Relaxed point defects in ZnInAsSe (R3m)

Each is one defect in a periodic cell, named by the atoms that it adds and removes. Nearby atoms may have rearranged, and its site needn't be the most stable one. Unless it was free, the lattice is the bulk crystal's, which may come from another functional.

One Zn vacancy (As16In16Se16Zn15), relaxed in r2SCAN+rVV10:
63
Lattice="8.346 -4.8185 -6.7598 0 9.6371 -6.7598 8.346 4.8185 6.7598" pbc="T T T"
As 8.346 4.819 -11.499
In 6.391 3.69 -10.229
In 10.301 3.69 -10.229
In 8.346 7.076 -10.229
Se 6.27 3.62 -7.565
Se 10.422 3.62 -7.565
Se 8.346 7.216 -7.565
Se 8.346 -0.018 -7.523
Se 4.158 7.237 -7.523
Se 12.534 7.237 -7.523
Zn 4.186 2.417 -6.782
Zn 8.346 2.393 -6.786
Zn 6.245 6.031 -6.786
Zn 10.447 6.031 -6.786
As 4.173 2.409 -4.357
As 8.346 2.406 -4.354
As 12.519 2.409 -4.357
As 6.256 6.025 -4.354
As 10.436 6.025 -4.354
As 8.346 9.637 -4.357
As 6.278 -1.22 -4.343
As 10.414 -1.22 -4.343
As 2.083 6.047 -4.343
As 14.609 6.047 -4.343
As 4.15 9.628 -4.343
As 12.542 9.628 -4.343
In 6.259 1.193 -3.415
In 10.433 1.193 -3.415
In 4.163 4.824 -3.415
In 8.346 4.819 -3.424
In 12.529 4.824 -3.415
In 6.25 8.439 -3.415
In 10.442 8.439 -3.415
In 2.105 1.215 -3.323
In 14.587 1.215 -3.323
In 8.346 12.025 -3.323
Se 6.281 1.214 -0.772
Se 10.411 1.214 -0.772
Se 4.192 4.833 -0.772
Se 8.346 4.819 -0.777
Se 12.5 4.833 -0.772
Se 6.257 8.409 -0.772
Se 10.435 8.409 -0.772
Se 2.102 1.214 -0.74
Se 14.59 1.214 -0.74
Se 8.346 12.028 -0.74
Zn 8.346 -0.015 -0.023
Zn 4.143 0.067 -0.024
Zn 12.549 0.067 -0.024
Zn 2.13 3.554 -0.024
Zn 6.266 3.618 0.023
Zn 10.426 3.618 0.023
Zn 14.562 3.554 -0.024
Zn 4.16 7.235 -0.023
Zn 8.346 7.22 0.023
Zn 6.333 10.834 -0.024
Zn 10.359 10.834 -0.024
As 6.278 3.625 2.446
As 10.414 3.625 2.446
As 8.346 7.206 2.446
In 4.173 2.41 3.351
In 12.518 2.41 3.351
In 8.346 9.637 3.351

Ge in place of one As atom (As23GeIn24Se24Zn24, charge -1), relaxed in r2SCAN+rVV10:
96
Lattice="12.519 7.2278 0 12.519 -7.2278 0 -4.173 4.8185 -13.5197" pbc="T T T"
Zn 8.347 -2.409 -13.501
Zn 2.087 1.214 -13.509
Zn 6.26 1.203 -13.501
Zn 10.441 1.202 -13.501
Zn 14.614 1.213 -13.51
Zn 0.001 4.83 -13.503
Zn 4.176 4.823 -13.514
Zn 8.35 4.818 -13.508
Zn 12.523 4.823 -13.515
Zn 16.7 4.832 -13.5
Zn 6.27 8.438 -13.502
Zn 10.431 8.438 -13.503
Ge 8.341 -2.41 -11.139
As 2.101 1.198 -11.092
As 6.284 1.218 -11.084
As 10.415 1.224 -11.085
As 14.597 1.199 -11.092
As 0.001 4.794 -11.088
As 4.173 4.815 -11.097
As 8.348 4.835 -11.091
As 12.521 4.822 -11.098
As 16.691 4.796 -11.084
As 6.233 8.441 -11.086
As 10.456 8.447 -11.087
In 8.356 -0.071 -10.204
In 4.204 -0.014 -10.221
In 12.5 -0.014 -10.226
In 2.093 3.61 -10.204
In 6.266 3.621 -10.204
In 10.437 3.625 -10.202
In 14.603 3.611 -10.203
In 18.839 3.644 -10.201
In -2.145 3.652 -10.203
In 4.169 7.219 -10.2
In 12.528 7.227 -10.203
In 8.349 7.26 -10.223
Se 4.178 0.002 -7.552
Se 12.513 -0.011 -7.555
Se 8.35 7.24 -7.554
Se 10.451 -3.622 -7.525
Se 8.349 0.021 -7.524
Se 16.688 -0.005 -7.538
Se 2.092 3.61 -7.543
Se 6.269 3.626 -7.543
Se 10.435 3.622 -7.541
Se 14.6 3.61 -7.541
Se 18.759 3.61 -7.525
Se 12.525 7.23 -7.542
Zn 6.268 -1.202 -6.758
Zn 10.423 -1.212 -6.758
Zn 14.599 -1.209 -6.758
Zn 4.183 2.413 -6.769
Zn 12.514 2.396 -6.768
Zn 16.689 2.406 -6.752
Zn 20.865 2.427 -6.766
Zn 6.269 6.035 -6.758
Zn 10.433 6.033 -6.759
Zn 14.611 6.026 -6.76
Zn 0.003 2.414 -6.749
Zn 8.351 2.415 -6.75
As 4.181 2.413 -4.351
As 12.515 2.398 -4.35
As 12.526 -4.824 -4.331
As 6.258 -1.202 -4.334
As 10.434 -1.206 -4.333
As 14.601 -1.209 -4.336
As 18.781 -1.199 -4.335
As 8.348 2.418 -4.328
As 16.682 2.405 -4.329
As 20.858 2.413 -4.346
As 10.435 6.028 -4.339
As 14.605 6.023 -4.339
In 8.348 -2.41 -3.434
In 12.519 -2.417 -3.428
In 16.696 -2.41 -3.439
In 2.104 1.207 -3.435
In 6.264 1.206 -3.433
In 10.433 1.202 -3.43
In 14.6 1.2 -3.429
In 18.779 1.209 -3.431
In 22.945 1.213 -3.438
In 8.353 4.826 -3.428
In 12.521 4.806 -3.445
In 16.693 4.818 -3.433
Se 8.347 -2.404 -0.783
Se 12.524 -2.41 -0.778
Se 16.699 -2.405 -0.786
Se 2.107 1.215 -0.8
Se 6.267 1.212 -0.782
Se 10.436 1.204 -0.78
Se 14.606 1.203 -0.781
Se 18.778 1.212 -0.781
Se 22.941 1.217 -0.804
Se 8.354 4.828 -0.78
Se 12.523 4.802 -0.808
Se 16.693 4.824 -0.782

Ge in place of one As atom (As23GeIn24Se24Zn24, charge +1), relaxed in r2SCAN+rVV10:
96
Lattice="12.519 7.2278 0 12.519 -7.2278 0 -4.173 4.8185 -13.5197" pbc="T T T"
Ge 8.418 -2.422 -11.23
As 10.383 1.112 -11.112
As 2.092 1.206 -11.105
As 6.251 1.234 -11.114
As 14.621 1.197 -11.113
As -0.007 4.796 -11.111
As 8.358 4.811 -11.112
As 12.53 4.757 -11.104
As 16.727 4.816 -11.101
As 4.189 4.865 -11.107
As 10.482 8.409 -11.11
As 6.332 8.511 -11.104
In 4.167 0.011 -10.191
In 12.506 -0.022 -10.195
In -2.141 3.598 -10.167
In 2.084 3.628 -10.198
In 6.253 3.646 -10.178
In 10.408 3.558 -10.191
In 14.624 3.595 -10.17
In 8.38 7.23 -10.188
In 12.536 7.183 -10.188
In 4.204 7.282 -10.178
In 8.231 -0.061 -10.133
In 18.812 3.703 -10.094
Se 12.529 -0.005 -7.556
Se 2.107 3.62 -7.557
Se 10.441 3.609 -7.553
Se 10.456 -3.621 -7.523
Se 4.188 0.006 -7.549
Se 8.348 0.012 -7.505
Se 16.711 0.009 -7.543
Se 6.277 3.628 -7.542
Se 14.622 3.609 -7.537
Se 18.79 3.622 -7.48
Se 8.356 7.231 -7.547
Se 12.532 7.222 -7.55
Zn 10.443 -1.206 -6.75
Zn 14.615 -1.2 -6.764
Zn 0.029 2.411 -6.768
Zn 4.19 2.421 -6.775
Zn 12.521 2.402 -6.772
Zn 10.438 6.021 -6.768
Zn 14.618 6.026 -6.771
Zn 6.264 -1.179 -6.717
Zn 8.354 2.427 -6.743
Zn 16.692 2.401 -6.729
Zn 20.896 2.405 -6.737
Zn 6.274 6.034 -6.746
As 12.533 -4.822 -4.356
As 4.193 2.413 -4.362
As 12.53 2.397 -4.357
As 10.44 6.021 -4.351
As 14.62 6.017 -4.358
As 6.267 -1.201 -4.309
As 10.443 -1.203 -4.333
As 14.614 -1.204 -4.347
As 18.788 -1.203 -4.327
As 8.354 2.415 -4.326
As 16.706 2.405 -4.317
As 20.867 2.413 -4.33
In 12.532 -2.416 -3.45
In 2.108 1.203 -3.479
In 22.962 1.207 -3.464
In 12.532 4.809 -3.473
In 8.361 -2.406 -3.429
In 16.697 -2.414 -3.444
In 6.266 1.213 -3.429
In 10.444 1.209 -3.437
In 14.613 1.201 -3.438
In 18.793 1.201 -3.417
In 8.361 4.826 -3.431
In 16.697 4.819 -3.433
Se 8.35 -2.397 -0.775
Se 12.527 -2.41 -0.794
Se 16.692 -2.421 -0.785
Se 2.114 1.205 -0.835
Se 6.262 1.208 -0.778
Se 10.445 1.22 -0.78
Se 14.613 1.198 -0.783
Se 18.788 1.198 -0.764
Se 22.957 1.217 -0.818
Se 8.356 4.827 -0.775
Se 12.533 4.802 -0.826
Se 16.697 4.812 -0.783
Zn 12.538 7.226 -0.094
Zn 6.266 -3.611 -0.009
Zn 10.441 -3.61 -0.023
Zn 14.604 -3.635 -0.025
Zn 4.174 -0.008 -0.017
Zn 8.359 0.016 -0.013
Zn 12.526 -0.001 -0.018
Zn 16.695 -0.012 -0.01
Zn 20.896 0.012 -0.014
Zn 6.268 3.618 -0.019
Zn 10.453 3.634 -0.021
Zn 14.61 3.609 -0.014

Ge in place of one As atom (As23GeIn24Se24Zn24, atomic moments summing to 0.6 μB), loosely relaxed in r2SCAN+rVV10:
96
Lattice="12.519 7.2278 0 12.519 -7.2278 0 -4.173 4.8185 -13.5197" pbc="T T T"
Ge 8.376 -2.416 -11.197
As 2.094 1.204 -11.105
As 6.264 1.232 -11.106
As 10.397 1.167 -11.102
As 14.61 1.205 -11.108
As -0.005 4.794 -11.101
As 4.179 4.839 -11.107
As 8.35 4.821 -11.109
As 12.523 4.794 -11.109
As 16.701 4.822 -11.105
As 10.472 8.426 -11.103
As 6.292 8.472 -11.102
In 8.284 -0.059 -10.163
In 4.185 0.014 -10.207
In 12.509 -0.018 -10.213
In -2.145 3.622 -10.189
In 2.08 3.623 -10.206
In 6.259 3.632 -10.195
In 10.421 3.59 -10.203
In 14.611 3.613 -10.192
In 4.186 7.25 -10.193
In 8.376 7.236 -10.208
In 12.53 7.211 -10.199
In 18.808 3.676 -10.148
Se 4.184 0.001 -7.55
Se 12.517 -0.01 -7.561
Se 2.091 3.615 -7.554
Se 10.436 3.61 -7.553
Se 8.347 7.239 -7.552
Se 10.441 -3.618 -7.535
Se 8.354 0.014 -7.518
Se 16.696 -0.001 -7.542
Se 6.272 3.624 -7.546
Se 14.608 3.609 -7.543
Se 18.768 3.619 -7.511
Se 12.524 7.229 -7.548
Zn 10.434 -1.209 -6.75
Zn 14.603 -1.206 -6.763
Zn 0.005 2.413 -6.767
Zn 4.183 2.416 -6.779
Zn 12.518 2.398 -6.774
Zn 20.868 2.418 -6.754
Zn 6.268 6.031 -6.756
Zn 10.431 6.024 -6.777
Zn 14.612 6.025 -6.774
Zn 6.269 -1.192 -6.743
Zn 8.353 2.421 -6.75
Zn 16.686 2.402 -6.746
As 12.525 -4.823 -4.352
As 4.182 2.413 -4.363
As 12.518 2.396 -4.359
As 10.433 6.023 -4.36
As 14.607 6.019 -4.358
As 6.258 -1.201 -4.326
As 10.435 -1.202 -4.33
As 14.605 -1.206 -4.343
As 18.78 -1.202 -4.336
As 8.347 2.416 -4.331
As 16.689 2.405 -4.328
As 20.855 2.411 -4.34
In 2.101 1.204 -3.468
In 22.95 1.207 -3.465
In 12.522 4.806 -3.471
In 8.351 -2.41 -3.436
In 12.523 -2.417 -3.444
In 16.694 -2.413 -3.446
In 6.26 1.21 -3.438
In 10.436 1.209 -3.437
In 14.603 1.202 -3.438
In 18.782 1.203 -3.429
In 8.354 4.825 -3.437
In 16.691 4.818 -3.44
Se 8.346 -2.405 -0.784
Se 12.523 -2.409 -0.791
Se 16.684 -2.416 -0.789
Se 2.103 1.202 -0.829
Se 6.256 1.203 -0.785
Se 10.433 1.211 -0.781
Se 14.605 1.206 -0.786
Se 18.777 1.203 -0.776
Se 22.944 1.213 -0.823
Se 8.346 4.82 -0.784
Se 12.524 4.804 -0.829
Se 16.692 4.816 -0.791
Zn 12.515 7.224 -0.054
Zn 6.26 -3.61 -0.004
Zn 10.434 -3.615 -0.008
Zn 14.6 -3.634 -0.009
Zn 4.169 -0.005 -0.004
Zn 8.348 0.004 -0.007
Zn 12.52 0 -0.008
Zn 16.689 -0.005 -0.009
Zn 20.876 0.006 -0.009
Zn 6.258 3.613 -0.01
Zn 10.444 3.625 -0.01
Zn 14.605 3.617 -0.004

Li in place of one Zn atom (As24In24LiSe24Zn23, charge -1), loosely relaxed in r2SCAN+rVV10:
96
Lattice="12.519 7.2278 0 12.519 -7.2278 0 -4.173 4.8185 -13.5197" pbc="T T T"
Zn 4.172 4.817 -13.51
Zn 12.51 4.82 -13.509
As 8.342 -2.411 -11.228
As 2.082 1.201 -11.097
As 6.268 1.201 -11.099
As 10.413 1.203 -11.103
As 14.603 1.206 -11.099
As -0.012 4.804 -11.107
As 4.168 4.815 -11.09
As 8.346 4.82 -11.102
As 12.513 4.819 -11.09
As 16.693 4.805 -11.1
As 6.249 8.44 -11.096
As 10.437 8.444 -11.098
In 8.346 -0.072 -10.214
In 4.177 -0.007 -10.215
In 12.511 -0.007 -10.23
In -2.146 3.648 -10.215
In 2.071 3.616 -10.206
In 6.265 3.601 -10.214
In 10.43 3.598 -10.207
In 14.613 3.62 -10.204
In 18.836 3.646 -10.215
In 4.181 7.23 -10.205
In 8.349 7.234 -10.216
In 12.507 7.233 -10.2
Se 4.168 -0.006 -7.552
Se 12.51 -0.014 -7.567
Se 6.264 3.62 -7.557
Se 18.759 3.614 -7.551
Se 8.35 7.224 -7.553
Se 10.433 -3.622 -7.549
Se 8.343 0.001 -7.543
Se 16.686 -0.01 -7.542
Se 2.079 3.608 -7.548
Se 10.431 3.607 -7.549
Se 14.602 3.61 -7.546
Se 12.515 7.224 -7.545
Zn 6.255 -1.206 -6.757
Zn 10.424 -1.217 -6.759
Zn 14.593 -1.212 -6.76
Zn 4.175 2.408 -6.784
Zn 8.342 2.407 -6.76
Zn 12.516 2.395 -6.778
Zn 16.684 2.401 -6.756
Zn 20.853 2.412 -6.78
Zn 6.263 6.025 -6.758
Zn 10.432 6.015 -6.751
Zn 14.598 6.02 -6.75
Zn -0.009 2.404 -6.746
As 4.175 2.411 -4.371
As 12.515 2.399 -4.365
As 20.858 2.407 -4.365
As 12.513 -4.841 -4.328
As 6.247 -1.202 -4.334
As 10.43 -1.217 -4.336
As 14.601 -1.217 -4.337
As 18.785 -1.203 -4.336
As 8.354 2.412 -4.338
As 16.681 2.408 -4.334
As 10.444 6.027 -4.333
As 14.584 6.027 -4.331
In 8.338 -2.418 -3.437
In 12.518 -2.434 -3.428
In 16.7 -2.417 -3.439
In 2.107 1.213 -3.414
In 6.261 1.214 -3.441
In 10.44 1.195 -3.435
In 14.596 1.196 -3.436
In 18.779 1.21 -3.433
In 22.928 1.21 -3.402
In 8.363 4.824 -3.426
In 12.515 4.789 -3.404
In 16.675 4.824 -3.429
Se 8.319 -2.395 -0.783
Se 12.515 -2.427 -0.778
Se 16.709 -2.389 -0.786
Se 6.287 1.213 -0.787
Se 10.426 1.179 -0.783
Se 14.605 1.177 -0.787
Se 18.748 1.211 -0.781
Se 22.867 1.246 -0.794
Se 2.172 1.253 -0.802
Se 12.516 4.725 -0.795
Se 8.352 4.822 -0.775
Se 16.674 4.826 -0.779
Li 12.525 7.234 -0.22
Zn 10.394 -3.631 -0.008
Zn 14.635 -3.625 -0.014
Zn 4.183 0.034 -0.017
Zn 12.516 -0.02 -0.004
Zn 20.852 0.029 -0.008
Zn 6.268 3.621 -0.002
Zn 10.454 3.593 -0.006
Zn 14.573 3.591 -0.006
Zn 18.753 3.621 0.001

P in place of one Se atom (As12In12PSe11Zn12, charge +1), loosely relaxed in r2SCAN+rVV10:
48
Lattice="-8.346 2.4093 -6.7598 -2.0865 -8.4325 -6.7598 -10.4325 1.2046 6.7598" pbc="T T T"
As -10.409 -5.993 -11.208
In -10.457 -3.59 -10.289
Se -4.163 -7.301 -7.561
Se -10.474 -3.651 -7.616
Se -6.256 -3.66 -7.599
Se -14.676 -3.613 -7.55
Se -8.417 -0.211 -7.38
Zn -16.8 -4.943 -6.882
Zn -4.238 -4.923 -6.766
Zn -12.554 -4.769 -6.823
Zn -8.38 -4.754 -6.815
Zn -14.562 -1.224 -6.763
Zn -10.52 -1.317 -6.715
Zn -6.221 -1.294 -6.739
As -16.673 -4.826 -4.445
As -4.215 -4.807 -4.363
As -12.655 -4.709 -4.411
As -8.283 -4.727 -4.4
As -14.668 -1.082 -4.359
As -18.736 -1.185 -4.323
As -10.451 -1.199 -4.304
As -6.173 -1.149 -4.325
As -12.556 2.423 -4.344
In -16.646 -2.452 -3.493
In -4.111 -2.407 -3.454
In -12.599 -2.308 -3.467
In -8.282 -2.32 -3.511
In -10.421 1.255 -3.523
In -6.242 1.278 -3.488
In -14.632 -6.068 -3.447
In -6.278 -6.022 -3.42
In -10.479 -5.445 -3.376
In -14.59 1.251 -3.294
P -10.437 -6.899 -1.313
Se -12.577 -2.449 -0.81
Se -4.173 -2.443 -0.795
Se -8.3 -2.303 -0.789
Se -10.436 1.225 -0.798
Se -6.212 1.247 -0.787
Se -14.493 1.036 -0.676
Zn -8.313 0.123 -0.518
Zn -18.692 3.472 -0.135
Zn -4.135 -0.06 0
Zn -10.44 -3.057 0.13
Zn -12.46 -0.102 0.064
As -12.397 -0.059 2.467
As -8.351 0.337 3.336
In -10.386 -1.248 3.544

P in place of one Se atom (As12In12PSe11Zn12, atomic moments summing to 0.6 μB), loosely relaxed in r2SCAN+rVV10:
48
Lattice="-8.346 2.4093 -6.7598 -2.0865 -8.4325 -6.7598 -10.4325 1.2046 6.7598" pbc="T T T"
As -10.405 -6.011 -11.203
In -10.429 -3.574 -10.33
Se -4.149 -7.3 -7.563
Se -10.469 -3.657 -7.636
Se -6.322 -3.676 -7.596
Se -14.621 -3.641 -7.502
Se -8.436 -0.268 -7.499
Zn -16.755 -4.989 -6.892
Zn -4.254 -4.886 -6.787
Zn -6.237 -1.292 -6.782
Zn -12.484 -4.793 -6.71
Zn -8.431 -4.755 -6.699
Zn -10.519 -1.325 -6.707
As -16.635 -4.821 -4.453
As -4.227 -4.817 -4.37
As -14.703 -1.081 -4.374
As -6.158 -1.135 -4.367
As -12.401 -4.853 -4.268
As -8.42 -4.815 -4.256
As -10.458 -1.237 -4.289
As -12.553 2.423 -4.327
In -14.555 -6.03 -3.47
In -16.726 -2.422 -3.532
In -12.666 -2.374 -3.523
In -8.234 -2.35 -3.544
In -4.11 -2.412 -3.465
In -10.432 1.222 -3.518
In -6.21 1.285 -3.493
In -6.291 -6.005 -3.4
In -14.698 1.305 -3.391
In -10.417 -4.9 -2.502
P -10.45 -7.12 -1.311
Se -12.665 -2.387 -0.832
Se -4.171 -2.439 -0.8
Se -8.25 -2.247 -0.805
Se -14.509 1.018 -0.757
Se -10.424 1.227 -0.789
Se -6.19 1.274 -0.787
Zn -8.287 0.146 -0.518
Zn -10.452 -3.36 -0.195
Zn -18.735 3.382 -0.127
Zn -6.24 -3.618 -0.016
Zn -4.117 -0.049 0.017
Zn -12.483 -0.083 0.056
As -10.417 -3.575 2.245
As -12.42 -0.039 2.453
As -8.393 0.536 3.212
In -10.316 -1.221 3.388

P in place of one Se atom (As24In24PSe23Zn24, charge -1), relaxed in r2SCAN+rVV10:
96
Lattice="12.519 7.2278 0 12.519 -7.2278 0 -4.173 4.8185 -13.5197" pbc="T T T"
As 8.348 -2.408 -11.105
As 2.078 1.202 -11.133
As 6.266 1.202 -11.133
As 10.435 1.204 -11.104
As 14.607 1.209 -11.103
As 0.009 4.815 -11.106
As 4.171 4.829 -11.131
As 8.334 4.813 -11.106
As 12.514 4.82 -11.102
As 16.691 4.833 -11.107
As 6.257 8.436 -11.105
As 10.431 8.43 -11.105
In 4.175 0.026 -10.213
In 8.34 0.006 -10.208
In 12.524 -0.004 -10.206
In -2.079 3.614 -10.208
In 2.108 3.603 -10.212
In 6.24 3.603 -10.212
In 10.427 3.615 -10.207
In 14.612 3.621 -10.207
In 18.776 3.62 -10.209
In 4.176 7.22 -10.205
In 8.345 7.223 -10.208
In 12.53 7.234 -10.206
Se 10.437 -3.613 -7.553
Se 4.176 0.005 -7.552
Se 8.349 0.004 -7.553
Se 2.09 3.617 -7.55
Se 6.261 3.616 -7.55
Se 18.78 3.618 -7.554
Se 8.347 7.231 -7.551
Se 12.521 0.002 -7.549
Se 16.695 0.006 -7.546
Se 10.432 3.616 -7.549
Se 14.608 3.619 -7.549
Se 12.521 7.231 -7.546
Zn 6.262 -1.198 -6.755
Zn 10.431 -1.204 -6.754
Zn 14.608 -1.202 -6.757
Zn 0.004 2.416 -6.752
Zn 4.175 2.413 -6.755
Zn 8.345 2.41 -6.752
Zn 12.521 2.412 -6.758
Zn 16.697 2.416 -6.751
Zn 20.868 2.417 -6.755
Zn 6.262 6.025 -6.757
Zn 10.434 6.028 -6.756
Zn 14.612 6.032 -6.756
As 12.506 -4.811 -4.333
As 6.295 -1.225 -4.345
As 10.397 -1.224 -4.345
As 14.6 -1.205 -4.338
As 18.781 -1.196 -4.338
As 4.177 2.407 -4.337
As 8.346 2.398 -4.333
As 12.514 2.406 -4.339
As 16.702 2.417 -4.332
As 20.864 2.453 -4.345
As 10.431 6.03 -4.338
As 14.612 6.022 -4.338
In 12.5 -2.393 -3.43
In 16.696 -2.408 -3.443
In 2.081 1.21 -3.447
In 6.259 1.179 -3.432
In 10.438 1.179 -3.429
In 14.615 1.209 -3.444
In 18.805 1.217 -3.429
In 22.928 1.216 -3.43
In 8.348 4.81 -3.444
In 12.522 4.819 -3.442
In 16.717 4.834 -3.429
In 8.349 -2.407 -3.273
P 8.348 -2.407 -0.781
Se 12.511 -2.415 -0.78
Se 16.693 -2.405 -0.787
Se 2.085 1.208 -0.79
Se 6.267 1.198 -0.782
Se 10.424 1.195 -0.781
Se 14.608 1.208 -0.787
Se 18.783 1.218 -0.779
Se 22.954 1.217 -0.781
Se 8.345 4.816 -0.787
Se 12.517 4.818 -0.787
Se 16.706 4.817 -0.779
Zn 6.42 -3.521 -0.056
Zn 10.28 -3.52 -0.056
Zn 8.338 -0.179 -0.055
Zn 12.512 -7.222 -0.01
Zn 14.599 -3.607 -0.009
Zn 4.178 -0.001 -0.013
Zn 12.512 -0.006 -0.014
Zn 16.705 0.013 -0.007
Zn 20.87 0.011 -0.015
Zn 6.257 3.6 -0.008
Zn 10.429 3.596 -0.01
Zn 14.619 3.626 -0.01

Sn in place of one As atom (As11In12Se12SnZn12, charge -1), loosely relaxed in r2SCAN+rVV10:
48
Lattice="-8.346 2.4093 -6.7598 -2.0865 -8.4325 -6.7598 -10.4325 1.2046 6.7598" pbc="T T T"
Sn -10.448 -6.032 -11.187
In -10.372 -3.574 -10.142
Se -4.21 -7.215 -7.613
Se -14.593 -3.617 -7.558
Se -6.254 -3.612 -7.568
Se -8.354 -0.038 -7.613
Se -10.423 -3.575 -7.484
Zn -16.697 -4.818 -6.781
Zn -12.513 -4.817 -6.764
Zn -8.339 -4.815 -6.767
Zn -4.179 -4.831 -6.756
Zn -6.277 -1.206 -6.756
Zn -10.436 -1.179 -6.722
As -16.645 -4.82 -4.37
As -8.255 -4.77 -4.356
As -18.752 -1.16 -4.369
As -14.609 -1.206 -4.352
As -12.491 -4.848 -4.349
As -4.129 -4.83 -4.336
As -10.487 -1.219 -4.306
As -6.247 -1.163 -4.337
As -12.558 2.367 -4.305
In -6.206 -6.053 -3.464
In -14.589 -6.039 -3.488
In -10.342 -5.969 -3.502
In -16.696 -2.413 -3.475
In -8.345 -2.354 -3.467
In -14.661 1.201 -3.451
In -12.55 -2.451 -3.449
In -4.236 -2.446 -3.443
In -10.478 1.176 -3.351
In -6.2 1.233 -3.384
Se -10.393 -6.002 -0.868
Se -12.528 -2.418 -0.793
Se -8.343 -2.398 -0.801
Se -4.18 -2.413 -0.782
Se -14.623 1.199 -0.795
Se -10.475 1.182 -0.702
Se -6.222 1.19 -0.725
Zn -10.432 -3.621 -0.022
Zn -6.264 -3.616 -0.01
Zn -12.561 -0.022 0.027
Zn -8.342 0.002 -0.007
Zn -4.152 -0.016 0.04
As -12.575 -0.03 2.436
As -8.361 0.042 2.408
In -10.441 -1.179 3.272
Zn -10.433 1.206 6.59

Sn in place of one As atom (As11In12Se12SnZn12, charge +1), relaxed in r2SCAN+rVV10:
48
Lattice="-8.346 2.4093 -6.7598 -2.0865 -8.4325 -6.7598 -10.4325 1.2046 6.7598" pbc="T T T"
Sn -10.367 -6.01 -11.305
In -10.605 -3.582 -10.063
Se -4.198 -7.197 -7.631
Se -6.237 -3.606 -7.564
Se -8.331 -0.059 -7.645
Se -14.63 -3.607 -7.546
Se -10.425 -3.546 -7.451
Zn -16.736 -4.817 -6.808
Zn -8.309 -4.805 -6.797
Zn -12.534 -4.717 -6.718
Zn -10.415 -1.122 -6.745
As -16.789 -4.824 -4.383
As -8.378 -4.836 -4.388
As -4.21 -4.749 -4.358
As -18.826 -1.377 -4.382
As -6.229 -1.278 -4.355
As -14.575 -1.192 -4.355
As -12.539 -4.721 -4.319
As -10.34 -1.074 -4.307
As -12.414 2.449 -4.31
In -10.484 -6.077 -3.57
In -14.656 -5.976 -3.509
In -6.287 -5.962 -3.436
In -8.329 -2.456 -3.441
In -16.671 -2.431 -3.442
In -4.134 -2.38 -3.409
In -12.47 -2.328 -3.405
In -14.539 1.201 -3.414
In -6.272 1.047 -3.321
In -10.498 1.215 -3.132
Se -10.419 -6.031 -0.931
Se -12.5 -2.394 -0.768
Se -8.358 -2.44 -0.788
Se -4.172 -2.403 -0.762
Se -14.584 1.2 -0.777
Se -6.204 1.172 -0.701
Se -10.404 1.235 -0.575
Zn -10.442 -3.674 -0.048
Zn -14.594 -3.615 -0.022
Zn -6.267 -3.616 -0.018
Zn -8.283 -0.059 0.022
Zn -16.686 0.004 -0.016
Zn -4.099 -0.018 0.015
Zn -12.553 -0.017 0.054
As -8.308 -0.1 2.423
As -12.478 0.013 2.449
In -10.44 -1.348 3.234
Zn -10.437 1.185 6.438

Sn in place of one As atom (As11In12Se12SnZn12, charge +3), relaxed in r2SCAN+rVV10:
48
Lattice="-8.346 2.4093 -6.7598 -2.0865 -8.4325 -6.7598 -10.4325 1.2046 6.7598" pbc="T T T"
In -10.654 -4.102 -10.173
Se -8.345 -0.047 -7.671
Se -4.176 -7.178 -7.51
Se -14.631 -3.582 -7.55
Se -6.252 -3.609 -7.504
Se -10.461 -3.54 -7.528
Zn -16.676 -4.834 -6.836
Zn -8.405 -4.715 -6.766
Zn -12.522 -4.686 -6.685
Zn -10.524 -1.16 -6.739
Sn -8.089 0.799 -4.937
As -8.452 -4.794 -4.363
As -16.678 -4.706 -4.393
As -14.602 -1.139 -4.359
As -4.121 -4.854 -4.328
As -12.435 -4.58 -4.28
As -18.951 -1.534 -4.326
As -6.28 -1.354 -4.314
As -10.353 -0.729 -4.291
As -12.561 2.544 -4.295
In -10.504 -6.104 -3.523
In -6.325 -5.853 -3.45
In -14.524 -5.831 -3.447
In -3.998 -2.488 -3.392
In -8.54 -2.431 -3.383
In -16.686 -2.316 -3.369
In -14.601 1.249 -3.414
In -12.496 -2.189 -3.329
In -10.35 1.882 -3.191
In -5.602 0.878 -3.134
Se -10.432 -6.048 -0.838
Se -4.232 -2.36 -0.767
Se -14.595 1.221 -0.77
Se -8.41 -2.418 -0.749
Se -12.485 -2.315 -0.716
Se -6.285 1.237 -0.695
Se -10.426 1.317 -0.637
Zn -10.469 -3.649 0.024
Zn -6.312 -3.613 -0.029
Zn -14.562 -3.529 0.03
Zn -16.592 -0.025 -0.039
Zn -8.391 -0.026 0.014
Zn -12.517 0.081 0.048
Zn -4.159 -0.003 0.07
As -8.404 -0.112 2.426
As -12.503 0.153 2.466
In -10.556 -1.429 3.059
Zn -10.445 1.23 6.065

Sn in place of one As atom (As11In12Se12SnZn12, atomic moments summing to 0.6 μB), loosely relaxed in r2SCAN+rVV10:
48
Lattice="-8.346 2.4093 -6.7598 -2.0865 -8.4325 -6.7598 -10.4325 1.2046 6.7598" pbc="T T T"
Sn -10.407 -6.024 -11.25
In -10.498 -3.572 -10.107
Se -4.201 -7.202 -7.622
Se -14.624 -3.61 -7.55
Se -6.246 -3.61 -7.564
Se -8.335 -0.05 -7.628
Se -10.428 -3.563 -7.47
Zn -16.726 -4.821 -6.79
Zn -8.324 -4.809 -6.786
Zn -12.532 -4.759 -6.746
Zn -10.417 -1.153 -6.731
As -16.734 -4.82 -4.371
As -8.327 -4.808 -4.375
As -18.797 -1.262 -4.374
As -12.524 -4.779 -4.338
As -4.181 -4.785 -4.345
As -14.596 -1.203 -4.348
As -10.41 -1.156 -4.304
As -6.232 -1.236 -4.344
As -12.473 2.404 -4.301
In -14.633 -6 -3.5
In -10.424 -6.025 -3.539
In -16.692 -2.419 -3.456
In -6.257 -6.007 -3.45
In -12.507 -2.385 -3.424
In -8.332 -2.416 -3.449
In -4.169 -2.41 -3.419
In -14.584 1.196 -3.425
In -6.239 1.119 -3.344
In -10.469 1.19 -3.232
Se -10.411 -6.02 -0.902
Se -12.513 -2.406 -0.779
Se -8.35 -2.427 -0.791
Se -4.17 -2.409 -0.766
Se -14.597 1.196 -0.781
Se -6.208 1.178 -0.708
Se -10.426 1.209 -0.633
Zn -10.441 -3.654 -0.032
Zn -14.601 -3.618 -0.007
Zn -6.264 -3.616 -0.008
Zn -16.692 -0.001 -0.004
Zn -12.546 -0.019 0.039
Zn -8.301 -0.038 0.016
Zn -4.115 -0.018 0.034
As -12.516 -0.002 2.442
As -8.32 -0.034 2.422
In -10.43 -1.261 3.252
Zn -10.432 1.194 6.508
